Relaxed structures from a DFT study of the etch step (*O)3SiF + HF(g) + H2O(g) → (*O)2SiF2 + *OH + H2O(g) (HF breaking the Si-O back bond, with H2O as the proton's relay; biaxially strained by +4%) on α-cristobalite SiO2(101) with 4.9 single silanols per nm²

They can include metastable forms and reference structures, such as a clean host or a free molecule. Learned potentials proposed many of the starting structures, and made any amorphous part.

A slab (F2H16O63Si32), relaxed in r2SCAN+rVV10 with the first 40 atoms held:
113
Lattice="13.371 0 0 -2.1345 13.1995 0 0 0 25" pbc="T T F"
H 7.363 2.926 6
H 3.487 6.226 6
H -0.39 9.526 6
H 9.105 12.826 6
H 1.799 0.191 6.474
H 11.294 3.491 6.474
H 7.417 6.791 6.474
H 3.541 10.091 6.474
O 6.095 1.146 7.332
O 2.218 4.446 7.332
O 11.713 7.746 7.332
O 7.837 11.046 7.332
Si 6.853 2.644 7.355
Si 2.976 5.944 7.355
Si -0.9 9.243 7.355
Si 8.595 12.543 7.355
Si 2.344 0.306 7.843
O 9.637 0.539 7.774
Si 11.839 3.606 7.843
O 5.761 3.838 7.774
Si 7.962 6.906 7.843
O 1.884 7.138 7.774
Si 4.086 10.206 7.843
O 11.379 10.438 7.774
O 0 2.928 7.898
O 9.494 6.228 7.898
O 5.618 9.528 7.898
O 1.742 12.828 7.898
Si 5.441 0.018 8.345
O 2.478 1.913 8.29
Si 1.565 3.317 8.345
O 11.973 5.213 8.29
Si 11.059 6.617 8.345
O 8.097 8.513 8.29
Si 7.183 9.917 8.345
O 4.22 11.813 8.29
O 8.118 2.68 8.414
O 4.241 5.98 8.414
O 0.365 9.28 8.414
O 9.86 12.58 8.414
Si 9.464 1.816 8.778
O 10.781 2.779 8.772
Si 5.592 5.12 8.775
O 6.906 6.084 8.763
Si 1.714 8.418 8.776
O 3.029 9.386 8.763
Si 11.21 11.717 8.779
O -0.846 12.684 8.764
O 5.461 0.617 9.844
O 1.586 3.931 9.833
O 11.098 7.235 9.829
O 7.243 10.492 9.84
O 9.291 1.249 10.297
O 5.459 4.569 10.284
O 1.573 7.867 10.287
O 11.067 11.18 10.295
H 5.949 12.453 11.046
Si 4.73 0.559 11.285
O -0.095 2.545 11.291
Si 0.904 3.815 11.292
O 9.366 5.944 11.312
Si 10.428 7.159 11.294
Si 6.564 10.35 11.304
O 5.589 9.064 11.36
O 1.703 12.419 11.356
O 3.82 1.879 11.504
O 8.773 3.438 11.642
O 0.083 5.167 11.612
O 9.674 8.543 11.609
O 5.685 11.686 11.568
O 12.608 0.06 11.789
Si 9.38 1.955 11.761
Si 5.502 5.149 11.794
O 4.808 6.601 11.825
Si 1.638 8.461 11.79
O 0.97 9.93 11.796
Si 11.141 11.791 11.793
Si 12.453 1.58 12.306
O 10.893 1.996 12.296
Si 8.586 4.913 12.286
O 7.015 5.266 12.339
O 3.155 8.575 12.321
Si 0.839 11.449 12.334
O -0.706 11.908 12.307
O 5.877 0.545 12.419
O 2.068 3.629 12.4
O 11.6 6.915 12.38
Si 4.707 8.128 12.351
O 7.749 10.188 12.387
Si 3.523 2.973 12.672
O 4.676 4.104 12.709
Si -0.318 6.287 12.713
O 0.803 7.453 12.741
Si 9.218 9.618 12.733
O 8.481 1.073 12.777
O 10.312 10.81 12.773
Si 7.069 0.746 13.452
O 12.959 1.785 13.831
O 9.137 4.997 13.805
O 5.193 8.293 13.885
O 1.326 11.598 13.872
H 10.084 4.983 13.968
H 0.497 1.57 14.056
O 3.418 2.262 14.125
H 6.131 8.355 14.084
H 2.208 11.302 14.108
O -0.527 5.626 14.179
O 9.042 8.926 14.187
F 6.653 1.949 14.394
F 5.058 12.691 14.384
H 4.224 2.197 14.643
H 0.19 5.126 14.574
H 9.813 8.581 14.642

A slab (F2H16O63Si32), relaxed in r2SCAN+rVV10 with the first 40 atoms held:
113
Lattice="13.371 0 0 -2.1345 13.1995 0 0 0 25" pbc="T T F"
H 7.363 2.926 6
H 3.487 6.226 6
H -0.39 9.526 6
H 9.105 12.826 6
H 1.799 0.191 6.474
H 11.294 3.491 6.474
H 7.417 6.791 6.474
H 3.541 10.091 6.474
O 6.095 1.146 7.332
O 2.218 4.446 7.332
O 11.713 7.746 7.332
O 7.837 11.046 7.332
Si 6.853 2.644 7.355
Si 2.976 5.944 7.355
Si -0.9 9.243 7.355
Si 8.595 12.543 7.355
Si 2.344 0.306 7.843
O 9.637 0.539 7.774
Si 11.839 3.606 7.843
O 5.761 3.838 7.774
Si 7.962 6.906 7.843
O 1.884 7.138 7.774
Si 4.086 10.206 7.843
O 11.379 10.438 7.774
O 0 2.928 7.898
O 9.494 6.228 7.898
O 5.618 9.528 7.898
O 1.742 12.828 7.898
Si 5.441 0.018 8.345
O 2.478 1.913 8.29
Si 1.565 3.317 8.345
O 11.973 5.213 8.29
Si 11.059 6.617 8.345
O 8.097 8.513 8.29
Si 7.183 9.917 8.345
O 4.22 11.813 8.29
O 8.118 2.68 8.414
O 4.241 5.98 8.414
O 0.365 9.28 8.414
O 9.86 12.58 8.414
Si 9.463 1.816 8.78
O 10.781 2.778 8.772
Si 5.592 5.119 8.775
O 6.906 6.085 8.762
Si 1.714 8.419 8.778
O 3.029 9.385 8.763
Si 11.209 11.717 8.779
O -0.847 12.683 8.765
O 5.462 0.617 9.843
O 1.587 3.933 9.833
O 11.099 7.242 9.826
O 7.25 10.489 9.84
O 9.29 1.248 10.299
O 5.463 4.564 10.283
O 1.566 7.881 10.293
O 11.062 11.175 10.293
H 5.982 12.478 10.983
Si 4.744 0.559 11.291
O -0.084 2.528 11.282
Si 0.905 3.806 11.29
O 9.368 5.932 11.288
Si 10.421 7.154 11.286
Si 6.562 10.377 11.302
O 5.571 9.105 11.375
O 1.692 12.434 11.354
O 3.846 1.887 11.516
O 5.708 11.735 11.532
O 0.074 5.151 11.615
O 9.654 8.529 11.613
O 8.784 3.431 11.654
O 12.609 0.047 11.8
Si 9.384 1.946 11.768
Si 5.509 5.156 11.789
O 4.836 6.618 11.796
Si 1.64 8.454 11.804
Si 11.138 11.775 11.794
O 0.967 9.922 11.852
Si 12.461 1.572 12.303
O 10.902 1.989 12.294
Si 8.592 4.912 12.28
O 7.022 5.262 12.338
O 3.155 8.545 12.332
Si 0.851 11.459 12.336
O -0.71 11.882 12.309
O 5.897 0.533 12.413
O 2.068 3.624 12.4
O 11.593 6.912 12.376
Si 4.715 8.133 12.354
O 7.746 10.213 12.387
Si 3.531 2.982 12.677
O 4.67 4.127 12.711
Si -0.328 6.276 12.71
O 0.795 7.439 12.743
Si 9.202 9.611 12.731
O 8.493 1.071 12.79
O 10.311 10.79 12.773
Si 7.091 0.67 13.454
O 12.975 1.79 13.825
O 9.153 5.03 13.794
O 1.48 11.698 13.81
O 5.214 8.264 13.886
H 0.531 1.637 14.026
H 10.098 4.953 13.954
O 3.41 2.281 14.134
H 6.147 8.385 14.076
O -0.545 5.618 14.178
O 9.009 8.918 14.183
F 5.127 12.581 14.323
F 6.659 1.817 14.46
H 1.219 11.14 14.543
H 4.226 2.107 14.611
H 0.161 5.093 14.562
H 9.725 8.4 14.558

A slab (F2H16O63Si32), relaxed in r2SCAN+rVV10 with the first 40 atoms held:
113
Lattice="13.371 0 0 -2.1345 13.1995 0 0 0 25" pbc="T T F"
H 7.363 2.926 6
H 3.487 6.226 6
H -0.39 9.526 6
H 9.105 12.826 6
H 1.799 0.191 6.474
H 11.294 3.491 6.474
H 7.417 6.791 6.474
H 3.541 10.091 6.474
O 6.095 1.146 7.332
O 2.218 4.446 7.332
O 11.713 7.746 7.332
O 7.837 11.046 7.332
Si 6.853 2.644 7.355
Si 2.976 5.944 7.355
Si -0.9 9.243 7.355
Si 8.595 12.543 7.355
Si 2.344 0.306 7.843
O 9.637 0.539 7.774
Si 11.839 3.606 7.843
O 5.761 3.838 7.774
Si 7.962 6.906 7.843
O 1.884 7.138 7.774
Si 4.086 10.206 7.843
O 11.379 10.438 7.774
O 0 2.928 7.898
O 9.494 6.228 7.898
O 5.618 9.528 7.898
O 1.742 12.828 7.898
Si 5.441 0.018 8.345
O 2.478 1.913 8.29
Si 1.565 3.317 8.345
O 11.973 5.213 8.29
Si 11.059 6.617 8.345
O 8.097 8.513 8.29
Si 7.183 9.917 8.345
O 4.22 11.813 8.29
O 8.118 2.68 8.414
O 4.241 5.98 8.414
O 0.365 9.28 8.414
O 9.86 12.58 8.414
Si 9.468 1.817 8.779
O 10.784 2.781 8.764
Si 5.592 5.12 8.778
O 6.91 6.078 8.765
Si 1.713 8.419 8.775
O 3.032 9.38 8.768
Si 11.208 11.718 8.776
O -0.844 12.68 8.768
O 5.459 0.617 9.839
O 1.604 3.911 9.84
O 11.117 7.215 9.835
O 7.197 10.507 9.843
O 9.324 1.275 10.295
O 5.43 4.584 10.291
O 1.535 7.881 10.285
O 11.039 11.172 10.284
Si 4.859 0.435 11.322
O 0.085 2.384 11.348
Si 1.014 3.707 11.327
Si 10.554 7.071 11.337
O 5.982 8.657 11.282
Si 6.667 10.133 11.322
O 9.544 5.812 11.401
O 1.948 12.224 11.413
O 3.83 1.641 11.639
O 0.137 5.003 11.71
O 9.757 8.415 11.705
Si 9.783 1.687 11.785
Si 5.88 4.764 11.832
Si 2.02 8.146 11.802
O 5.573 11.249 11.754
Si 11.505 11.496 11.795
O 9.832 3.29 11.949
O 7.419 4.316 12.028
O 3.558 7.697 11.963
O -0.348 10.996 12.015
O 11.247 1.106 12.12
O -1.926 13.078 12.092
O 1.906 9.702 12.202
Si 8.978 4.609 12.327
O 5.737 6.285 12.33
Si 5.122 7.772 12.341
O 7.917 10.173 12.349
O 6.087 0.532 12.365
Si 12.832 1.281 12.366
O 2.247 3.598 12.373
O 11.803 6.914 12.355
Si 1.218 11.149 12.377
H 5.226 11.154 12.647
Si 3.629 2.832 12.723
O 4.913 3.812 12.709
Si -0.173 6.201 12.749
O 8.701 1.061 12.815
O 1.055 7.26 12.756
Si 9.348 9.562 12.765
O 10.508 10.696 12.788
Si 7.275 0.686 13.411
O 5.22 8.451 13.816
O 13.059 1.758 13.903
O 9.131 4.973 13.9
O 1.444 11.714 13.884
O 3.408 2.255 14.225
O -0.441 5.636 14.25
F 5.265 12.542 14.233
H 0.573 1.657 14.264
H 10.016 4.946 14.275
H 6.077 8.465 14.25
O 9.114 8.959 14.255
F 6.837 1.781 14.462
H 0.224 5.069 14.645
H 1.303 11.121 14.623
H 4.193 2.006 14.718
H 9.844 8.515 14.69

A slab (F2H16O63Si32), relaxed in r2SCAN+rVV10 with the first 40 atoms held:
113
Lattice="13.371 0 0 -2.1345 13.1995 0 0 0 25" pbc="T T F"
H 7.363 2.926 6
H 3.487 6.226 6
H -0.39 9.526 6
H 9.105 12.826 6
H 1.799 0.191 6.474
H 11.294 3.491 6.474
H 7.417 6.791 6.474
H 3.541 10.091 6.474
O 6.095 1.146 7.332
O 2.218 4.446 7.332
O 11.713 7.746 7.332
O 7.837 11.046 7.332
Si 6.853 2.644 7.355
Si 2.976 5.944 7.355
Si -0.9 9.243 7.355
Si 8.595 12.543 7.355
Si 2.344 0.306 7.843
O 9.637 0.539 7.774
Si 11.839 3.606 7.843
O 5.761 3.838 7.774
Si 7.962 6.906 7.843
O 1.884 7.138 7.774
Si 4.086 10.206 7.843
O 11.379 10.438 7.774
O 0 2.928 7.898
O 9.494 6.228 7.898
O 5.618 9.528 7.898
O 1.742 12.828 7.898
Si 5.441 0.018 8.345
O 2.478 1.913 8.29
Si 1.565 3.317 8.345
O 11.973 5.213 8.29
Si 11.059 6.617 8.345
O 8.097 8.513 8.29
Si 7.183 9.917 8.345
O 4.22 11.813 8.29
O 8.118 2.68 8.414
O 4.241 5.98 8.414
O 0.365 9.28 8.414
O 9.86 12.58 8.414
Si 9.468 1.817 8.78
O 10.785 2.781 8.764
Si 5.591 5.119 8.779
O 6.91 6.078 8.766
Si 1.713 8.419 8.776
O 3.032 9.38 8.767
Si 11.208 11.717 8.776
O -0.844 12.679 8.768
O 5.458 0.618 9.839
O 1.603 3.913 9.838
O 11.117 7.215 9.835
O 7.198 10.505 9.844
O 9.326 1.278 10.297
O 5.427 4.581 10.291
O 1.537 7.883 10.286
O 11.039 11.171 10.284
Si 4.857 0.438 11.321
O 0.083 2.389 11.346
Si 1.012 3.712 11.325
Si 10.547 7.071 11.335
O 5.966 8.662 11.279
Si 6.661 10.134 11.321
O 9.531 5.816 11.392
O 1.941 12.229 11.413
O 3.831 1.646 11.638
O 0.135 5.009 11.707
O 9.756 8.418 11.702
O 5.573 11.256 11.75
Si 9.782 1.694 11.788
Si 5.875 4.765 11.832
Si 2.014 8.149 11.804
Si 11.5 11.499 11.796
O 9.83 3.296 11.951
O 7.413 4.314 12.028
O 3.55 7.696 11.977
O -0.354 10.998 12.021
O 11.246 1.114 12.128
O -1.931 13.082 12.087
O 1.903 9.708 12.2
Si 8.971 4.615 12.324
O 5.735 6.288 12.324
Si 5.117 7.774 12.344
O 6.084 0.533 12.366
Si 12.832 1.286 12.367
O 2.244 3.605 12.371
O 11.789 6.906 12.358
O 7.908 10.165 12.352
Si 1.214 11.153 12.377
H 5.234 11.171 12.647
Si 3.623 2.835 12.722
O 4.906 3.817 12.712
Si -0.18 6.202 12.749
O 8.697 1.068 12.816
O 1.04 7.269 12.755
Si 9.343 9.563 12.765
O 10.498 10.702 12.785
Si 7.273 0.686 13.41
O 5.225 8.45 13.819
O 13.069 1.762 13.902
O 9.123 4.987 13.895
O 1.444 11.72 13.884
O 3.387 2.254 14.221
O -0.444 5.634 14.249
H 6.088 8.465 14.244
F 5.268 12.536 14.224
H 0.59 1.675 14.252
H 10.009 4.982 14.267
O 9.117 8.958 14.254
F 6.832 1.771 14.469
H 0.222 5.069 14.644
H 1.287 11.132 14.624
H 4.157 1.939 14.7
H 9.852 8.523 14.689

A slab (F2H16O63Si32), relaxed in r2SCAN+rVV10 with the first 40 atoms held:
113
Lattice="13.371 0 0 -2.1345 13.1995 0 0 0 25" pbc="T T F"
H 7.363 2.926 6
H 3.487 6.226 6
H -0.39 9.526 6
H 9.105 12.826 6
H 1.799 0.191 6.474
H 11.294 3.491 6.474
H 7.417 6.791 6.474
H 3.541 10.091 6.474
O 6.095 1.146 7.332
O 2.218 4.446 7.332
O 11.713 7.746 7.332
O 7.837 11.046 7.332
Si 6.853 2.644 7.355
Si 2.976 5.944 7.355
Si -0.9 9.243 7.355
Si 8.595 12.543 7.355
Si 2.344 0.306 7.843
O 9.637 0.539 7.774
Si 11.839 3.606 7.843
O 5.761 3.838 7.774
Si 7.962 6.906 7.843
O 1.884 7.138 7.774
Si 4.086 10.206 7.843
O 11.379 10.438 7.774
O 0 2.928 7.898
O 9.494 6.228 7.898
O 5.618 9.528 7.898
O 1.742 12.828 7.898
Si 5.441 0.018 8.345
O 2.478 1.913 8.29
Si 1.565 3.317 8.345
O 11.973 5.213 8.29
Si 11.059 6.617 8.345
O 8.097 8.513 8.29
Si 7.183 9.917 8.345
O 4.22 11.813 8.29
O 8.118 2.68 8.414
O 4.241 5.98 8.414
O 0.365 9.28 8.414
O 9.86 12.58 8.414
Si 9.468 1.818 8.775
O 10.783 2.785 8.763
Si 5.591 5.117 8.779
O 6.905 6.085 8.764
Si 1.71 8.417 8.777
O 3.03 9.38 8.768
Si 11.206 11.715 8.773
O -0.848 12.679 8.767
O 1.641 3.93 9.829
O 11.137 7.24 9.825
O 5.462 0.579 9.858
O 7.181 10.484 9.858
O 9.342 1.28 10.293
O 5.464 4.552 10.286
O 1.522 7.875 10.285
O 11.017 11.152 10.273
O 9.538 5.753 11.245
Si 4.827 0.356 11.324
Si 1.112 3.709 11.335
Si 10.528 7.03 11.301
O 5.651 8.903 11.327
Si 6.62 10.199 11.346
O 1.743 12.245 11.307
O 0.257 2.335 11.353
O 3.997 1.667 11.739
O 0.182 4.96 11.74
O 9.71 8.346 11.717
Si 9.558 1.921 11.757
Si 5.594 5.074 11.813
Si 1.642 8.388 11.812
O 5.77 11.494 11.833
Si 11.113 11.725 11.779
O 8.784 3.327 11.862
O 4.814 6.478 11.939
O 10.39 13.17 11.859
O 0.938 9.832 11.98
O 11.117 2.172 12.106
O 3.188 8.511 12.234
O -0.717 11.895 12.205
Si 12.588 1.526 12.281
Si 8.673 4.875 12.297
O 7.125 5.308 12.251
Si 4.722 8.03 12.341
Si 0.805 11.401 12.341
O 6.034 0.12 12.395
O 2.356 3.624 12.355
O 11.721 6.773 12.353
O 7.837 10.025 12.375
O 8.924 0.832 12.78
Si 3.729 2.877 12.788
O 4.929 3.954 12.765
Si -0.224 6.144 12.764
O 0.905 7.302 12.755
Si 9.302 9.482 12.791
O 10.369 10.694 12.768
Si 4.82 12.131 12.938
F 3.842 10.952 13.422
H 8.87 1.057 13.71
O -0.238 1.721 13.805
O 9.186 5.151 13.814
O 5.264 8.213 13.863
O 1.197 11.745 13.879
H 10.132 5.212 13.98
H 2.058 11.431 14.169
O 3.644 2.32 14.303
O -0.465 5.554 14.256
O 9.298 8.924 14.307
F 5.491 12.492 14.318
H 4.833 8.88 14.4
H 12.728 1.209 14.507
H 3.135 1.52 14.456
H 8.687 8.217 14.526
H 0.185 4.947 14.618
